Relaxed crystal structures

SrPtAl4Si2 (P4/mmm), relaxed in PBEsol:
{"group": "P4/mmm", "cell": {"a": 4.268, "c": 8.086}, "sites": [["Sr", "1b", 0, 0, 0.5], ["Pt", "1a", 0, 0, 0], ["Al", "4i", 0, 0.5, 0.1704], ["Si", "2h", 0.5, 0.5, 0.3545]]}
